Relaxed structures from a DFT study of these cases:
- MoO2Cl2 adsorbed on a full inhibitor layer of butylphosphonic acid (bound by BuPO3H2 → PC4H10O3* + ½ H2; 5.6 per nm²) on bare TiN(100)
- the reaction [C4H9O3P]H* + MoO2Cl2 → [C4H9O3P]MoOCl2(OH)* at a full inhibitor layer of butylphosphonic acid (bound by BuPO3H2 → PC4H10O3* + ½ H2; 5.6 per nm²) on bare TiN(100)
- the reaction MoO2Cl2 → MoO2Cl* + Cl* at a full inhibitor layer of butylphosphonic acid (bound by BuPO3H2 → PC4H10O3* + ½ H2; 5.6 per nm²) on bare TiN(100)
- MoO2Cl2 adsorbed on a full inhibitor layer of butylphosphonic acid (bound by BuPO3H2 → PC4H10O3* + ½ H2; 5.6 per nm²), less one molecule per cell, on bare TiN(100)
- the reaction [C4H9O3P]H* + MoO2Cl2 → [C4H9O3P]MoO2Cl* + HCl at a full inhibitor layer of butylphosphonic acid (bound by BuPO3H2 → PC4H10O3* + ½ H2; 5.6 per nm²), less one molecule per cell, on bare TiN(100)
- the reaction MoO2Cl2 → MoO2Cl* + Cl* at a full inhibitor layer of butylphosphonic acid (bound by BuPO3H2 → PC4H10O3* + ½ H2; 5.6 per nm²), less one molecule per cell, on bare TiN(100)

They can include metastable forms and reference structures, such as a clean host or a free molecule. Learned potentials proposed many of the starting structures, and made any amorphous part.

A slab (C36Cl2H90MoN80O29P9Ti80, net moment 0.5 μB), relaxed in r2SCAN+rVV10 with the first 80 atoms held:
327
Lattice="13.3585 0 0 0 13.3585 0 0 0 30" pbc="T T F"
N 0 0 6
N 6.679 0 6
Ti 4.676 0.668 6
Ti 11.355 0.668 6
N 2.672 1.336 6
N 9.351 1.336 6
Ti 0.668 2.004 6
Ti 7.347 2.004 6
N 5.343 2.672 6
N 12.023 2.672 6
Ti 3.34 3.34 6
Ti 10.019 3.34 6
N 1.336 4.008 6
N 8.015 4.008 6
Ti 6.011 4.676 6
Ti 12.691 4.676 6
N 4.008 5.343 6
N 10.687 5.343 6
Ti 2.004 6.011 6
Ti 8.683 6.011 6
N 0 6.679 6
N 6.679 6.679 6
Ti 4.676 7.347 6
Ti 11.355 7.347 6
N 2.672 8.015 6
N 9.351 8.015 6
Ti 0.668 8.683 6
Ti 7.347 8.683 6
N 5.343 9.351 6
N 12.023 9.351 6
Ti 3.34 10.019 6
Ti 10.019 10.019 6
N 1.336 10.687 6
N 8.015 10.687 6
Ti 6.011 11.355 6
Ti 12.691 11.355 6
N 4.008 12.023 6
N 10.687 12.023 6
Ti 2.004 12.691 6
Ti 8.683 12.691 6
Ti 0 0 8.112
Ti 6.679 0 8.112
N 4.676 0.668 8.112
N 11.355 0.668 8.112
Ti 2.672 1.336 8.112
Ti 9.351 1.336 8.112
N 0.668 2.004 8.112
N 7.347 2.004 8.112
Ti 5.343 2.672 8.112
Ti 12.023 2.672 8.112
N 3.34 3.34 8.112
N 10.019 3.34 8.112
Ti 1.336 4.008 8.112
Ti 8.015 4.008 8.112
N 6.011 4.676 8.112
N 12.691 4.676 8.112
Ti 4.008 5.343 8.112
Ti 10.687 5.343 8.112
N 2.004 6.011 8.112
N 8.683 6.011 8.112
Ti 0 6.679 8.112
Ti 6.679 6.679 8.112
N 4.676 7.347 8.112
N 11.355 7.347 8.112
Ti 2.672 8.015 8.112
Ti 9.351 8.015 8.112
N 0.668 8.683 8.112
N 7.347 8.683 8.112
Ti 5.343 9.351 8.112
Ti 12.023 9.351 8.112
N 3.34 10.019 8.112
N 10.019 10.019 8.112
Ti 1.336 10.687 8.112
Ti 8.015 10.687 8.112
N 6.011 11.355 8.112
N 12.691 11.355 8.112
Ti 4.008 12.023 8.112
Ti 10.687 12.023 8.112
N 2.004 12.691 8.112
N 8.683 12.691 8.112
Ti 4.677 0.674 10.234
Ti 11.355 0.661 10.225
Ti 0.667 2.008 10.23
Ti 7.353 2.005 10.224
Ti 3.338 3.334 10.224
Ti 10.02 3.341 10.223
N 8.014 4.004 10.25
Ti 6.001 4.658 10.221
Ti 12.685 4.674 10.225
N 4.002 5.343 10.248
N 10.69 5.345 10.25
Ti 1.993 6.016 10.236
Ti 8.694 5.985 10.211
N 6.679 6.68 10.233
Ti 11.376 7.346 10.221
Ti 4.656 7.351 10.215
N 9.351 8.015 10.234
Ti 0.677 8.682 10.226
Ti 7.333 8.713 10.216
Ti 3.349 10.023 10.238
Ti 10.026 10.038 10.214
Ti 6.015 11.351 10.224
Ti 12.693 11.359 10.228
Ti 2.007 12.688 10.225
Ti 8.678 12.685 10.229
N 0.003 0.002 10.259
N 6.68 0 10.26
N 2.671 1.335 10.26
N 9.352 1.334 10.261
N 5.344 2.668 10.259
N 12.022 2.669 10.26
N 1.334 4.01 10.258
N 0.002 6.679 10.263
N 2.67 8.018 10.261
N 5.34 9.351 10.256
N 12.027 9.353 10.253
N 1.34 10.686 10.261
N 8.018 10.69 10.263
N 4.012 12.025 10.264
N 10.688 12.027 10.259
Ti 6.683 6.679 12.211
Ti 9.344 8.012 12.21
N 11.361 0.65 12.284
N 4.671 0.689 12.308
N 0.658 2.022 12.304
N 7.355 1.991 12.288
N 3.345 3.327 12.29
N 10.009 3.355 12.291
N 6.004 4.7 12.3
N 12.691 4.662 12.289
Ti 4 5.344 12.337
N 1.992 6.031 12.32
N 8.674 6.027 12.328
N 4.689 7.325 12.281
N 11.331 7.369 12.297
N 0.673 8.666 12.288
N 7.359 8.667 12.34
N 3.343 10.034 12.323
N 10.025 9.992 12.278
N 6.024 11.332 12.284
N 12.685 11.371 12.301
N 2.015 12.674 12.287
N 8.677 12.704 12.302
Ti -0.001 0.001 12.368
Ti 6.692 0.001 12.385
Ti 2.681 1.342 12.387
Ti 9.348 1.342 12.374
Ti 5.353 2.683 12.372
Ti 12.025 2.674 12.391
Ti 1.329 4.016 12.361
Ti 8.022 4.023 12.376
Ti 10.668 5.349 12.359
Ti 13.349 6.684 12.402
Ti 2.68 8.017 12.374
Ti 5.365 9.338 12.39
Ti 12.025 9.357 12.352
Ti 1.347 10.686 12.386
Ti 8.011 10.666 12.417
Ti 4.012 12.025 12.374
Ti 10.687 12.018 12.396
O 7.88 3.935 14.339
O 6.519 13.239 14.346
O 0.203 0.094 14.441
O 2.487 1.219 14.355
O 9.545 1.425 14.43
O 11.83 2.539 14.351
O 1.516 4.121 14.44
O 3.816 5.221 14.384
O 10.798 5.418 14.405
O 13.06 6.604 14.372
O 5.249 9.153 14.374
O 12.221 9.467 14.425
O 1.159 10.554 14.354
O 8.232 10.713 14.405
O 10.506 11.861 14.351
O 4.228 12.142 14.447
O 5.579 2.829 14.454
O 2.928 8.095 14.461
H 5.164 5.178 15.123
P 1.306 0.826 15.231
P 10.647 2.148 15.231
P 6.657 3.655 15.197
P 2.594 4.856 15.244
P 11.825 6.245 15.195
H 11.5 8.359 15.192
P 4.039 8.83 15.241
P 13.331 10.174 15.227
P 9.307 11.446 15.209
P 5.339 12.869 15.235
H 8.886 0.187 15.277
H 4.984 1.625 15.302
H 0.851 2.915 15.296
H 10.146 4.23 15.301
H 2.261 6.97 15.284
H 3.628 10.943 15.262
H 12.92 12.268 15.304
O 6.026 5.031 15.623
O 11.11 7.559 15.671
O 4.8 0.83 15.887
O 0.737 2.127 15.898
O 10.091 3.442 15.91
O 2.039 6.174 15.867
O 3.469 10.148 15.858
O 12.781 11.475 15.901
O 8.751 12.757 15.872
H 11.285 0.14 16.293
H 3.286 2.876 16.318
H 12.606 4.356 16.296
H 0.613 8.152 16.252
H 9.942 9.438 16.282
H 6.04 10.882 16.287
H 1.98 12.194 16.303
H 7.469 1.818 16.354
H 4.789 6.886 16.378
C 11.164 1.172 16.634
C 12.379 5.368 16.65
C 0.484 9.175 16.616
C 9.817 10.471 16.613
C 5.863 11.902 16.642
C 1.843 13.225 16.64
C 7.189 2.826 16.685
C 3.137 3.905 16.655
C 4.577 7.913 16.677
H 2.836 0.261 16.869
H 12.159 1.55 16.877
H 4.124 4.306 16.903
H 13.345 5.828 16.877
H 5.55 8.35 16.929
H 1.48 9.552 16.861
H 10.807 10.854 16.873
H 6.842 12.318 16.889
H 8.12 3.321 16.97
H 9.261 0.886 17.632
H 5.261 2.399 17.594
H 2.668 7.565 17.633
H 11.97 8.79 17.644
H 7.959 10.02 17.629
H 3.973 11.544 17.648
H 1.248 3.591 17.659
H 10.531 4.922 17.716
H 13.314 12.923 17.666
C 8.907 10.522 17.842
C 10.264 1.243 17.869
C 6.247 2.756 17.886
C 2.246 3.96 17.895
C 11.532 5.305 17.925
C 3.654 7.949 17.896
C 12.953 9.213 17.861
C 4.964 11.935 17.88
C 0.96 13.283 17.889
Cl 7.738 6.802 18.051
H 8.672 11.563 18.084
H 0.862 0.964 18.22
H 10.164 2.283 18.193
H 2.137 5 18.219
H 3.517 8.987 18.219
H 12.793 10.254 18.163
H 4.833 12.973 18.204
H 6.126 3.761 18.307
H 11.411 6.308 18.346
H 12.431 3.428 18.42
H 6.94 0.824 18.502
H 1.712 11.419 18.647
H 11.014 12.744 18.645
H 3.026 2.112 18.659
H 4.447 6.114 18.687
H 0.42 7.414 18.694
H 5.764 10.1 18.666
H 9.835 8.833 18.796
C 6.821 1.822 18.946
C 12.25 4.391 18.919
C 10.835 0.407 19.008
C 2.837 3.129 19.028
C 4.223 7.128 19.046
C 0.237 8.449 19.012
C 9.575 9.867 19.045
C 5.572 11.122 19.017
C 1.552 12.442 19.015
H 13.241 4.812 19.116
H 7.823 2.165 19.213
H 1.225 8.878 19.213
H 10.523 10.379 19.247
H 11.816 0.805 19.288
H 3.817 3.536 19.3
H 5.183 7.554 19.346
H 6.552 11.539 19.269
H 2.544 12.828 19.269
H 4.971 1.351 19.987
H 0.98 2.618 20.027
H 2.33 6.617 19.983
H 13.054 11.983 20.041
H 8.955 13.294 19.979
H 10.541 3.73 20.083
H 11.789 7.987 20.136
H 7.761 9.374 20.128
H 3.728 10.626 20.051
C 9.929 0.365 20.23
C 5.973 1.729 20.205
C 11.537 4.147 20.238
O 8.186 4.423 20.223
Mo 8.213 6.12 20.185
C 3.295 7.056 20.25
C 1.948 3.068 20.261
C 12.763 8.456 20.285
C 8.71 9.89 20.296
C 4.703 11.073 20.265
C 0.679 12.406 20.26
H 9.753 1.368 20.625
O 9.721 6.752 20.631
H 12.591 9.478 20.632
H 8.476 10.915 20.596
H 0.523 0.052 20.662
H 5.87 2.711 20.674
H 1.758 4.066 20.662
H 3.101 8.051 20.658
H 4.526 12.076 20.663
H 11.42 5.072 20.803
H 6.431 1.06 20.937
H 12.102 3.443 20.853
H 3.733 6.452 21.046
H 5.177 10.48 21.05
H 1.136 11.8 21.046
H 10.365 13.118 21.027
H 2.412 2.474 21.051
H 13.27 7.915 21.087
H 9.212 9.399 21.13
Cl 6.624 6.929 21.611

A slab (C36Cl2H90MoN80O29P9Ti80), relaxed in r2SCAN+rVV10 with the first 80 atoms held:
327
Lattice="13.3585 0 0 0 13.3585 0 0 0 30" pbc="T T F"
N 0 0 6
N 6.679 0 6
Ti 4.676 0.668 6
Ti 11.355 0.668 6
N 2.672 1.336 6
N 9.351 1.336 6
Ti 0.668 2.004 6
Ti 7.347 2.004 6
N 5.343 2.672 6
N 12.023 2.672 6
Ti 3.34 3.34 6
Ti 10.019 3.34 6
N 1.336 4.008 6
N 8.015 4.008 6
Ti 6.011 4.676 6
Ti 12.691 4.676 6
N 4.008 5.343 6
N 10.687 5.343 6
Ti 2.004 6.011 6
Ti 8.683 6.011 6
N 0 6.679 6
N 6.679 6.679 6
Ti 4.676 7.347 6
Ti 11.355 7.347 6
N 2.672 8.015 6
N 9.351 8.015 6
Ti 0.668 8.683 6
Ti 7.347 8.683 6
N 5.343 9.351 6
N 12.023 9.351 6
Ti 3.34 10.019 6
Ti 10.019 10.019 6
N 1.336 10.687 6
N 8.015 10.687 6
Ti 6.011 11.355 6
Ti 12.691 11.355 6
N 4.008 12.023 6
N 10.687 12.023 6
Ti 2.004 12.691 6
Ti 8.683 12.691 6
Ti 0 0 8.112
Ti 6.679 0 8.112
N 4.676 0.668 8.112
N 11.355 0.668 8.112
Ti 2.672 1.336 8.112
Ti 9.351 1.336 8.112
N 0.668 2.004 8.112
N 7.347 2.004 8.112
Ti 5.343 2.672 8.112
Ti 12.023 2.672 8.112
N 3.34 3.34 8.112
N 10.019 3.34 8.112
Ti 1.336 4.008 8.112
Ti 8.015 4.008 8.112
N 6.011 4.676 8.112
N 12.691 4.676 8.112
Ti 4.008 5.343 8.112
Ti 10.687 5.343 8.112
N 2.004 6.011 8.112
N 8.683 6.011 8.112
Ti 0 6.679 8.112
Ti 6.679 6.679 8.112
N 4.676 7.347 8.112
N 11.355 7.347 8.112
Ti 2.672 8.015 8.112
Ti 9.351 8.015 8.112
N 0.668 8.683 8.112
N 7.347 8.683 8.112
Ti 5.343 9.351 8.112
Ti 12.023 9.351 8.112
N 3.34 10.019 8.112
N 10.019 10.019 8.112
Ti 1.336 10.687 8.112
Ti 8.015 10.687 8.112
N 6.011 11.355 8.112
N 12.691 11.355 8.112
Ti 4.008 12.023 8.112
Ti 10.687 12.023 8.112
N 2.004 12.691 8.112
N 8.683 12.691 8.112
Ti 4.676 0.678 10.235
Ti 11.354 0.662 10.226
Ti 0.668 2.013 10.235
Ti 7.345 2.007 10.234
Ti 3.347 3.342 10.232
Ti 10.022 3.339 10.229
Ti 6.01 4.678 10.23
Ti 12.693 4.672 10.225
Ti 1.998 6.014 10.237
Ti 8.678 5.985 10.215
N 6.683 6.68 10.248
Ti 4.677 7.34 10.222
Ti 11.373 7.34 10.223
N 9.351 8.013 10.235
Ti 0.669 8.68 10.221
Ti 7.328 8.695 10.212
N 12.023 9.351 10.249
Ti 3.341 10.018 10.225
Ti 10.022 10.038 10.213
Ti 6.018 11.352 10.217
Ti 12.69 11.359 10.225
N 4.009 12.025 10.249
Ti 2.002 12.689 10.22
Ti 8.679 12.694 10.229
N 0.001 0.004 10.256
N 6.678 0.002 10.258
N 2.671 1.338 10.254
N 9.35 1.336 10.263
N 5.345 2.675 10.272
N 12.022 2.67 10.261
N 1.34 4.01 10.263
N 8.014 4 10.26
N 4.006 5.345 10.262
N 10.688 5.342 10.252
N 0.003 6.677 10.26
N 2.673 8.015 10.257
N 5.337 9.35 10.254
N 1.335 10.685 10.254
N 8.017 10.688 10.257
N 10.685 12.027 10.256
Ti 9.346 8.01 12.213
N 11.36 0.649 12.287
N 4.665 0.687 12.313
Ti 2.673 1.335 12.348
N 0.665 2.022 12.317
N 7.347 1.986 12.307
N 3.349 3.33 12.299
N 10.011 3.351 12.301
N 6.014 4.701 12.302
N 12.696 4.661 12.288
N 1.994 6.03 12.317
N 8.699 6.009 12.293
Ti 6.692 6.682 12.347
N 4.686 7.335 12.282
N 11.331 7.365 12.302
N 0.67 8.666 12.283
N 7.357 8.698 12.29
Ti 12.021 9.355 12.343
N 3.328 10.032 12.294
N 10.021 9.991 12.275
N 6.021 11.331 12.268
N 12.681 11.371 12.297
Ti 3.996 12.013 12.338
N 2.008 12.675 12.285
N 8.674 12.703 12.301
Ti 6.679 0.003 12.377
Ti 13.357 0.003 12.356
Ti 9.355 1.337 12.374
Ti 5.343 2.693 12.405
Ti 12.031 2.674 12.391
Ti 1.343 4.016 12.374
Ti 8.02 4.01 12.385
Ti 10.67 5.343 12.366
Ti 4.021 5.353 12.394
Ti 13.347 6.682 12.397
Ti 2.669 8.019 12.365
Ti 5.357 9.347 12.386
Ti 1.337 10.688 12.373
Ti 8.009 10.668 12.409
Ti 10.687 12.014 12.39
O 1.145 10.564 14.348
O 10.506 11.837 14.347
O 6.472 13.195 14.345
O 0.195 0.114 14.446
O 2.504 1.189 14.4
O 9.569 1.408 14.445
O 11.84 2.545 14.358
O 7.884 3.834 14.393
O 3.852 5.245 14.377
O 10.823 5.4 14.409
O 13.083 6.599 14.365
O 2.888 8.105 14.433
O 5.159 9.261 14.352
O 12.212 9.468 14.414
O 8.221 10.706 14.393
O 4.193 12.043 14.381
O 5.52 2.951 14.486
O 1.566 4.105 14.458
Cl 7.062 6.962 14.732
H 3.859 1.029 15.184
P 10.67 2.14 15.244
P 2.66 4.859 15.241
P 11.849 6.238 15.19
H 11.503 8.351 15.173
P 3.983 8.852 15.222
P 13.318 10.178 15.217
P 9.302 11.426 15.198
P 5.274 12.786 15.185
H 8.958 0.176 15.271
P 1.279 0.831 15.257
H 0.917 2.947 15.302
P 6.743 3.365 15.269
H 10.154 4.213 15.338
H 2.237 6.949 15.287
H 3.506 10.921 15.254
H 12.897 12.269 15.294
H 6.633 5.556 15.663
O 11.13 7.55 15.661
O 4.585 0.695 15.789
O 0.752 2.153 15.9
O 10.102 3.422 15.941
O 2.066 6.158 15.883
O 3.379 10.144 15.872
O 12.764 11.479 15.893
O 8.759 12.745 15.854
H 7.259 1.21 16.011
H 6.042 10.846 16.244
H 11.362 0.134 16.275
H 3.386 2.894 16.343
O 6.472 4.688 16.254
H 4.618 6.875 16.346
H 0.593 8.162 16.262
H 9.879 9.402 16.281
H 1.922 12.186 16.321
H 12.566 4.35 16.38
C 7.2 2.17 16.521
C 11.213 1.155 16.634
C 0.459 9.188 16.615
C 9.796 10.443 16.604
C 5.84 11.86 16.606
C 3.204 3.921 16.666
C 12.392 5.392 16.667
C 4.507 7.917 16.653
C 1.789 13.214 16.669
H 8.21 2.45 16.821
H 10.799 10.798 16.848
H 6.816 12.29 16.839
H 2.782 0.228 16.925
H 12.197 1.564 16.873
H 4.185 4.343 16.906
H 0.019 5.82 16.873
H 5.516 8.276 16.881
H 1.452 9.569 16.866
H 5.333 1.644 17.481
H 2.593 7.7 17.638
H 11.938 8.812 17.628
H 3.957 11.48 17.61
H 9.362 0.732 17.662
H 1.302 3.621 17.664
H 10.514 5.079 17.714
H 7.949 10.038 17.654
H 13.273 12.884 17.704
C 6.294 2.073 17.754
C 8.903 10.536 17.844
C 4.947 11.867 17.847
C 10.332 1.175 17.885
C 2.308 3.971 17.904
C 11.51 5.477 17.911
C 3.601 8.04 17.881
C 12.917 9.238 17.852
C 0.913 13.26 17.92
Cl 7.893 7.105 17.951
H 6.008 3.068 18.138
H 12.754 10.282 18.142
H 8.681 11.585 18.066
H 10.156 2.207 18.2
H 2.211 5.009 18.24
H 11.381 6.525 18.199
H 3.522 9.091 18.176
H 4.81 12.897 18.189
H 0.804 0.94 18.252
Mo 7.202 4.947 18.281
H 7.12 0.272 18.577
O 8.603 4.045 18.624
H 5.737 10.019 18.611
H 3.032 2.096 18.662
H 12.288 3.656 18.735
H 4.258 6.175 18.685
H 0.387 7.451 18.707
H 1.702 11.408 18.664
H 11.196 12.733 18.681
H 9.886 8.881 18.795
C 6.924 1.3 18.902
C 10.976 0.394 19.024
C 2.883 3.12 19.031
C 4.144 7.206 19.029
C 0.191 8.486 19.016
C 5.552 11.037 18.974
C 1.537 12.428 19.035
H 7.893 1.741 19.139
C 12.148 4.697 19.057
C 9.585 9.901 19.052
H 13.157 5.09 19.238
H 1.17 8.924 19.234
H 6.534 11.442 19.234
H 11.942 0.847 19.269
H 3.876 3.498 19.299
H 5.155 7.545 19.282
H 10.511 10.45 19.261
H 2.53 12.827 19.267
O 6.071 4.944 19.554
H 5.05 0.912 19.942
H 1.004 2.695 20.033
H 3.698 10.554 19.997
C 6.048 1.309 20.148
H 2.283 6.797 20.072
H 11.722 8.031 20.096
H 7.806 9.289 20.126
H 13.072 11.943 20.107
H 9.166 13.183 20.076
H 10.361 4.277 20.202
C 4.679 10.982 20.22
C 10.112 0.334 20.275
C 1.995 3.096 20.266
C 11.342 4.729 20.346
C 3.276 7.206 20.278
C 12.696 8.491 20.275
C 8.715 9.871 20.299
C 0.695 12.381 20.302
H 5.927 2.327 20.524
H 9.877 1.339 20.638
H 12.52 9.511 20.626
H 8.419 10.878 20.604
H 4.517 11.98 20.634
H 0.534 0.024 20.706
H 1.854 4.103 20.666
H 11.186 5.756 20.686
H 3.14 8.216 20.674
H 6.49 0.706 20.944
H 5.141 10.369 20.996
H 2.429 2.481 21.057
H 11.857 4.191 21.146
H 3.733 6.598 21.06
H 13.183 7.94 21.083
H 9.247 9.415 21.136
H 1.181 11.782 21.075
H 10.617 13.154 21.08
